Relaxed crystal structures

V3TcB4 (Pmm2), relaxed in r2SCAN:
{"group": "Pmm2", "cell": {"a": 2.974, "b": 3.043, "c": 8.09}, "sites": [["V", "1a", 0, 0, 0], ["V", "1b", 0, 0.5, 0.4917], ["V", "1c", 0.5, 0, 0.2854], ["Tc", "1d", 0.5, 0.5, 0.7898], ["B", "1a", 0, 0, 0.6949], ["B", "1b", 0, 0.5, 0.2047], ["B", "1c", 0.5, 0, 0.5695], ["B", "1d", 0.5, 0.5, 0.0808]]}

TaNb3B4 (Pmm2), relaxed in r2SCAN:
{"group": "Pmm2", "cell": {"a": 3.164, "b": 3.294, "c": 8.724}, "sites": [["Nb", "1a", 0, 0, 0], ["Nb", "1b", 0, 0.5, 0.5005], ["Nb", "1c", 0.5, 0, 0.2909], ["Ta", "1d", 0.5, 0.5, 0.791], ["B", "1a", 0, 0, 0.7057], ["B", "1b", 0, 0.5, 0.2038], ["B", "1c", 0.5, 0, 0.5875], ["B", "1d", 0.5, 0.5, 0.0863]]}

Hf3TaB4 (Pmm2), relaxed in r2SCAN:
{"group": "Pmm2", "cell": {"a": 3.191, "b": 3.442, "c": 9.058}, "sites": [["Hf", "1a", 0, 0, 0], ["Hf", "1b", 0, 0.5, 0.5074], ["Hf", "1c", 0.5, 0, 0.2905], ["Ta", "1d", 0.5, 0.5, 0.79], ["B", "1a", 0, 0, 0.712], ["B", "1b", 0, 0.5, 0.2009], ["B", "1c", 0.5, 0, 0.5984], ["B", "1d", 0.5, 0.5, 0.0894]]}

Zr2TaNbB4 (Pmm2), relaxed in r2SCAN:
{"group": "Pmm2", "cell": {"a": 3.179, "b": 3.407, "c": 9.153}, "sites": [["Zr", "1a", 0, 0, 0], ["Zr", "1b", 0, 0.5, 0.4999], ["Nb", "1c", 0.5, 0, 0.2864], ["Ta", "1d", 0.5, 0.5, 0.7864], ["B", "1a", 0, 0, 0.7079], ["B", "1b", 0, 0.5, 0.206], ["B", "1c", 0.5, 0, 0.6009], ["B", "1d", 0.5, 0.5, 0.1003]]}

Nb4BeB3 (Pmm2), relaxed in r2SCAN:
{"group": "Pmm2", "cell": {"a": 3.22, "b": 3.309, "c": 8.861}, "sites": [["Nb", "1a", 0, 0, 0], ["Nb", "1b", 0, 0.5, 0.4961], ["Nb", "1c", 0.5, 0, 0.2864], ["Nb", "1d", 0.5, 0.5, 0.7943], ["B", "1a", 0, 0, 0.7107], ["B", "1b", 0, 0.5, 0.2028], ["Be", "1c", 0.5, 0, 0.5854], ["B", "1d", 0.5, 0.5, 0.0849]]}

TaNb3Be2B2 (Pmm2), relaxed in r2SCAN:
{"group": "Pmm2", "cell": {"a": 3.247, "b": 3.355, "c": 8.985}, "sites": [["Ta", "1a", 0, 0, 0], ["Nb", "1b", 0, 0.5, 0.4854], ["Nb", "1c", 0.5, 0, 0.28], ["Nb", "1d", 0.5, 0.5, 0.7954], ["Be", "1a", 0, 0, 0.7103], ["B", "1b", 0, 0.5, 0.1994], ["Be", "1c", 0.5, 0, 0.5715], ["B", "1d", 0.5, 0.5, 0.0791]]}

Nb3MoBe2B2 (Pmm2), relaxed in r2SCAN:
{"group": "Pmm2", "cell": {"a": 3.231, "b": 3.305, "c": 8.893}, "sites": [["Nb", "1a", 0, 0, 0], ["Nb", "1b", 0, 0.5, 0.4927], ["Nb", "1c", 0.5, 0, 0.2861], ["Mo", "1d", 0.5, 0.5, 0.8011], ["Be", "1a", 0, 0, 0.72], ["B", "1b", 0, 0.5, 0.2029], ["Be", "1c", 0.5, 0, 0.5848], ["B", "1d", 0.5, 0.5, 0.0843]]}

HfNb3BeB3 (Pmm2), relaxed in r2SCAN:
{"group": "Pmm2", "cell": {"a": 3.235, "b": 3.343, "c": 9.038}, "sites": [["Nb", "1a", 0, 0, 0], ["Hf", "1b", 0, 0.5, 0.4921], ["Nb", "1c", 0.5, 0, 0.278], ["Nb", "1d", 0.5, 0.5, 0.7983], ["B", "1a", 0, 0, 0.7191], ["B", "1b", 0, 0.5, 0.1988], ["Be", "1c", 0.5, 0, 0.5967], ["B", "1d", 0.5, 0.5, 0.0814]]}

Ta2Nb2BeB3 (Pmm2), relaxed in r2SCAN:
{"group": "Pmm2", "cell": {"a": 3.213, "b": 3.297, "c": 8.831}, "sites": [["Ta", "1a", 0, 0, 0], ["Nb", "1b", 0, 0.5, 0.4959], ["Ta", "1c", 0.5, 0, 0.2869], ["Nb", "1d", 0.5, 0.5, 0.7946], ["B", "1a", 0, 0, 0.7114], ["B", "1b", 0, 0.5, 0.2042], ["Be", "1c", 0.5, 0, 0.5852], ["B", "1d", 0.5, 0.5, 0.0839]]}
